Relaxed structures from a DFT study of Al(CH3) adsorbed on Al/Sc-terminated Al3Sc(111) precovered with 9.5 C per nm²

They can include metastable forms and reference structures, such as a clean host or a free molecule. Learned potentials proposed many of the starting structures, and made any amorphous part.

A slab (Al49C12H3Sc16), relaxed in rev-vdW-DF2 with the first 32 atoms held:
80
Lattice="11.5808 0 0 -5.7904 10.0292 0 0 0 25" pbc="T T F"
Sc 0 0 6
Al 2.895 0 6
Sc 5.79 0 6
Al 8.686 0 6
Al -1.448 2.507 6
Al 1.448 2.507 6
Al 4.343 2.507 6
Al 7.238 2.507 6
Sc -2.895 5.015 6
Al 0 5.015 6
Sc 2.895 5.015 6
Al 5.79 5.015 6
Al -4.343 7.522 6
Al -1.448 7.522 6
Al 1.448 7.522 6
Al 4.343 7.522 6
Al 1.448 0.836 8.364
Al 4.343 0.836 8.364
Al 7.238 0.836 8.364
Al 10.133 0.836 8.364
Sc 0 3.343 8.364
Al 2.895 3.343 8.364
Sc 5.79 3.343 8.364
Al 8.686 3.343 8.364
Al -1.448 5.85 8.364
Al 1.448 5.85 8.364
Al 4.343 5.85 8.364
Al 7.238 5.85 8.364
Sc -2.895 8.358 8.364
Al 0 8.358 8.364
Sc 2.895 8.358 8.364
Al 5.79 8.358 8.364
Al 5.691 1.703 10.592
Al 2.926 6.719 10.555
Al -1.36 9.207 10.629
Al 1.569 4.216 10.701
Al -4.507 9.155 10.662
Al 1.308 9.308 10.712
Sc 8.727 1.537 10.766
Sc 2.896 1.579 10.817
Al 0.089 1.717 10.794
Al 4.354 4.131 10.85
Al 7.198 4.114 10.765
Al -2.865 6.734 10.771
Sc 0.104 6.661 10.808
Al -1.525 4.222 10.857
Al 4.338 9.063 10.989
Sc 5.795 6.598 11.171
C 10.415 0.767 12.053
C 8.531 3.307 12.115
C -1.533 5.902 12.163
C 3.794 7.474 12.249
Al -2.995 9.493 12.64
C 7.459 0.055 12.745
Al 1.931 8.122 12.91
Al 1.712 2.926 12.967
Sc 2.806 5.56 13.029
Sc 5.215 0.577 13.203
Al 9.984 2.486 13.191
Sc 8.312 5.211 13.212
Al -0.018 4.914 13.265
Al 7.505 2.034 13.393
Al 5.583 4.616 13.382
Al -0.89 7.371 13.421
C 2.816 1.315 13.549
C 0.918 6.625 13.54
Al 9.285 0.078 13.634
Sc 0.426 0.7 13.637
C 6.465 6.37 13.775
Al 5 7.754 13.79
C 5.781 2.656 13.863
C 0.043 3.066 13.916
Al 3.912 2.901 14.194
C -2.131 8.571 14.23
Al -4.043 7.908 14.393
Al 2.965 0.126 15.219
C 3.162 0.815 17.05
H 4.189 1.169 17.234
H 2.474 1.653 17.242
H 2.947 0.025 17.786

A slab (Al49C12H3Sc16), relaxed in rev-vdW-DF2 with the first 32 atoms held:
80
Lattice="11.5808 0 0 -5.7904 10.0292 0 0 0 25" pbc="T T F"
Sc 0 0 6
Al 2.895 0 6
Sc 5.79 0 6
Al 8.686 0 6
Al -1.448 2.507 6
Al 1.448 2.507 6
Al 4.343 2.507 6
Al 7.238 2.507 6
Sc -2.895 5.015 6
Al 0 5.015 6
Sc 2.895 5.015 6
Al 5.79 5.015 6
Al -4.343 7.522 6
Al -1.448 7.522 6
Al 1.448 7.522 6
Al 4.343 7.522 6
Al 1.448 0.836 8.364
Al 4.343 0.836 8.364
Al 7.238 0.836 8.364
Al 10.133 0.836 8.364
Sc 0 3.343 8.364
Al 2.895 3.343 8.364
Sc 5.79 3.343 8.364
Al 8.686 3.343 8.364
Al -1.448 5.85 8.364
Al 1.448 5.85 8.364
Al 4.343 5.85 8.364
Al 7.238 5.85 8.364
Sc -2.895 8.358 8.364
Al 0 8.358 8.364
Sc 2.895 8.358 8.364
Al 5.79 8.358 8.364
Al 2.97 6.709 10.55
Al -1.427 9.228 10.625
Al 1.382 9.236 10.612
Al 5.792 1.649 10.75
Sc 8.726 1.609 10.704
Sc 2.851 1.705 10.655
Al 1.494 4.243 10.686
Al 7.164 4.178 10.72
Al 4.415 4.172 10.817
Al -2.868 6.771 10.78
Al -4.402 9.162 10.81
Al 0 1.62 10.87
Al -1.525 4.252 10.871
Sc 0.111 6.702 10.856
Al 4.314 9.088 11.093
Sc 5.816 6.653 11.277
C 8.49 3.381 12.002
C 2.896 3.518 11.977
C -1.559 5.932 12.146
C 10.201 0.756 12.182
C 3.847 7.422 12.282
C 5.573 1.907 12.723
Al -2.858 9.995 12.811
Al 2.017 8.014 12.904
Sc 2.881 5.487 13.037
Sc 0.006 9.938 13.099
Al 9.796 2.477 13.164
Al 1.544 2.74 13.151
Al -0.097 4.905 13.245
Sc 8.236 5.245 13.194
Al 7.2 2.63 13.499
Al 4.018 2.677 13.51
C 0.939 6.528 13.534
Al -0.909 7.284 13.479
C 6.516 6.517 13.729
Al 8.859 0.169 13.752
Sc 0.227 0.603 13.777
C -0.164 3.109 13.892
Al 4.99 7.812 13.881
Al 5.638 4.796 14.057
Al -3.959 8.083 14.058
C -1.984 8.727 14.141
C 2.555 1.427 14.161
Al 3.205 0.11 15.445
C 3.616 0.265 17.352
H 4.567 0.807 17.49
H -2.064 9.31 17.831
H 2.84 0.829 17.89

A slab (Al49C12H3Sc16), relaxed in rev-vdW-DF2 with the first 32 atoms held:
80
Lattice="11.5808 0 0 -5.7904 10.0292 0 0 0 25" pbc="T T F"
Sc 0 0 6
Al 2.895 0 6
Sc 5.79 0 6
Al 8.686 0 6
Al -1.448 2.507 6
Al 1.448 2.507 6
Al 4.343 2.507 6
Al 7.238 2.507 6
Sc -2.895 5.015 6
Al 0 5.015 6
Sc 2.895 5.015 6
Al 5.79 5.015 6
Al -4.343 7.522 6
Al -1.448 7.522 6
Al 1.448 7.522 6
Al 4.343 7.522 6
Al 1.448 0.836 8.364
Al 4.343 0.836 8.364
Al 7.238 0.836 8.364
Al 10.133 0.836 8.364
Sc 0 3.343 8.364
Al 2.895 3.343 8.364
Sc 5.79 3.343 8.364
Al 8.686 3.343 8.364
Al -1.448 5.85 8.364
Al 1.448 5.85 8.364
Al 4.343 5.85 8.364
Al 7.238 5.85 8.364
Sc -2.895 8.358 8.364
Al 0 8.358 8.364
Sc 2.895 8.358 8.364
Al 5.79 8.358 8.364
Al 2.91 6.72 10.537
Al 5.68 1.679 10.55
Sc 0.097 6.692 10.645
Al 0.078 1.683 10.744
Al -2.898 6.715 10.691
Al -1.398 9.173 10.718
Al 1.317 9.303 10.735
Al 1.512 4.115 10.778
Al 4.338 4.106 10.818
Al 7.207 4.135 10.821
Al -1.585 4.208 10.83
Al -4.369 9.073 10.768
Sc 8.68 1.581 10.869
Sc 2.886 1.52 11.018
Al 4.326 9.081 10.991
Sc 5.743 6.585 11.275
C 10.393 0.803 12.03
C -1.471 5.972 11.951
C 8.549 3.381 12.238
C 3.73 7.492 12.212
C 7.503 0.113 12.812
Al -0.011 4.96 12.928
Sc 2.795 5.44 12.932
Al 1.92 8.123 12.965
Al -2.839 9.209 13.083
Sc 5.305 0.63 13.159
Al -1.325 2.615 13.245
Sc 0.478 0.281 13.277
Al 5.611 4.419 13.318
Sc -3.169 5.528 13.313
C 2.95 1.153 13.418
Al 1.607 2.774 13.367
Al -0.856 7.355 13.403
Al 7.565 2.152 13.514
Al 9.318 0.17 13.683
C 6.231 6.22 13.718
C 0.951 6.575 13.802
Al 4.827 7.67 13.815
C 5.765 2.603 14.027
C -2.533 7.578 14.238
Al 3.881 2.58 14.515
C 2.623 4.039 14.602
Al -4.373 7.711 14.598
Al 1.507 5.421 15.397
C 0.864 5.753 17.212
H -0.181 6.099 17.192
H 1.461 6.548 17.686
H 0.93 4.857 17.845

A slab (Al49C12H3Sc16), relaxed in rev-vdW-DF2 with the first 32 atoms held:
80
Lattice="11.5808 0 0 -5.7904 10.0292 0 0 0 25" pbc="T T F"
Sc 0 0 6
Al 2.895 0 6
Sc 5.79 0 6
Al 8.686 0 6
Al -1.448 2.507 6
Al 1.448 2.507 6
Al 4.343 2.507 6
Al 7.238 2.507 6
Sc -2.895 5.015 6
Al 0 5.015 6
Sc 2.895 5.015 6
Al 5.79 5.015 6
Al -4.343 7.522 6
Al -1.448 7.522 6
Al 1.448 7.522 6
Al 4.343 7.522 6
Al 1.448 0.836 8.364
Al 4.343 0.836 8.364
Al 7.238 0.836 8.364
Al 10.133 0.836 8.364
Sc 0 3.343 8.364
Al 2.895 3.343 8.364
Sc 5.79 3.343 8.364
Al 8.686 3.343 8.364
Al -1.448 5.85 8.364
Al 1.448 5.85 8.364
Al 4.343 5.85 8.364
Al 7.238 5.85 8.364
Sc -2.895 8.358 8.364
Al 0 8.358 8.364
Sc 2.895 8.358 8.364
Al 5.79 8.358 8.364
Al 5.701 1.669 10.585
Sc 0.061 6.705 10.606
Al 2.893 6.742 10.567
Al 1.616 4.212 10.674
Al -2.896 6.731 10.705
Al -1.399 9.184 10.717
Sc 8.715 1.605 10.837
Al 0.077 1.696 10.793
Al 4.36 4.117 10.826
Al 7.198 4.136 10.845
Al -1.625 4.204 10.772
Al -4.44 9.115 10.773
Al 1.33 9.295 10.793
Sc 2.895 1.525 10.895
Al 4.321 9.107 11.049
Sc 5.749 6.604 11.223
C -1.464 5.911 11.953
C 10.392 0.839 12.121
C 8.513 3.385 12.275
C 3.697 7.5 12.261
Al 0.076 4.917 12.739
C 7.427 0.027 12.863
Al 1.702 2.831 12.986
Sc 2.907 5.506 13.003
Al 1.828 8.044 13.033
Al -2.939 9.229 13.002
Sc 5.208 0.601 13.238
Al 10.018 2.556 13.326
Al 5.653 4.443 13.303
Sc 8.351 5.59 13.286
Al -0.832 7.26 13.397
Sc 0.478 0.482 13.513
C 2.851 1.198 13.454
Al 7.499 2.056 13.498
Al 9.257 0.104 13.697
C 6.217 6.266 13.778
Al 4.877 7.769 13.8
C 0.982 6.382 13.853
C 5.731 2.589 13.962
C 0.07 3.357 13.985
C -2.517 7.644 14.177
Al 3.838 2.758 14.295
Al -4.341 7.754 14.666
Al 0.917 4.748 15.177
C 0.946 4.823 17.13
H -0.03 5.173 17.506
H 1.714 5.52 17.497
H 1.136 3.831 17.566

A slab (Al48C11Sc16), relaxed in rev-vdW-DF2 with the first 32 atoms held:
75
Lattice="11.5808 0 0 -5.7904 10.0292 0 0 0 25" pbc="T T F"
Sc 0 0 6
Al 2.895 0 6
Sc 5.79 0 6
Al 8.686 0 6
Al -1.448 2.507 6
Al 1.448 2.507 6
Al 4.343 2.507 6
Al 7.238 2.507 6
Sc -2.895 5.015 6
Al 0 5.015 6
Sc 2.895 5.015 6
Al 5.79 5.015 6
Al -4.343 7.522 6
Al -1.448 7.522 6
Al 1.448 7.522 6
Al 4.343 7.522 6
Al 1.448 0.836 8.364
Al 4.343 0.836 8.364
Al 7.238 0.836 8.364
Al 10.133 0.836 8.364
Sc 0 3.343 8.364
Al 2.895 3.343 8.364
Sc 5.79 3.343 8.364
Al 8.686 3.343 8.364
Al -1.448 5.85 8.364
Al 1.448 5.85 8.364
Al 4.343 5.85 8.364
Al 7.238 5.85 8.364
Sc -2.895 8.358 8.364
Al 0 8.358 8.364
Sc 2.895 8.358 8.364
Al 5.79 8.358 8.364
Al 1.515 4.272 10.598
Al 2.973 6.775 10.567
Al -1.432 9.2 10.649
Al 1.374 9.253 10.624
Sc 8.727 1.619 10.699
Al 7.164 4.197 10.702
Al -0.022 1.591 10.797
Al 5.785 1.632 10.76
Sc 2.855 1.674 10.84
Al -1.528 4.236 10.85
Al 4.455 4.183 10.809
Sc 0.122 6.701 10.839
Al -2.875 6.758 10.756
Al -4.411 9.152 10.754
Al 4.324 9.114 11.098
Sc 5.807 6.672 11.202
C 2.893 3.66 11.93
C 8.448 3.376 11.988
C -1.574 5.884 12.091
C 10.226 0.791 12.186
C 3.886 7.449 12.315
C 5.453 1.888 12.715
Al 1.352 2.926 12.913
Al 2.024 8.052 12.903
Al -2.924 9.813 12.903
Sc 2.881 5.531 13.056
Al 9.742 2.507 13.167
Sc 8.207 5.259 13.179
Sc -0.102 9.918 13.203
Al -0.189 4.962 13.343
Al 7.105 2.646 13.426
C 0.909 6.559 13.45
Al -0.959 7.294 13.358
Al 3.88 2.673 13.478
C 2.325 1.451 13.626
Al 8.873 0.189 13.76
Al 5.138 7.925 13.836
Sc 0.246 0.789 13.867
C 6.564 6.547 13.901
C -0.242 3.163 13.964
Al 5.614 4.827 14.033
C -1.97 8.677 14.15
Al -3.816 8.01 14.439
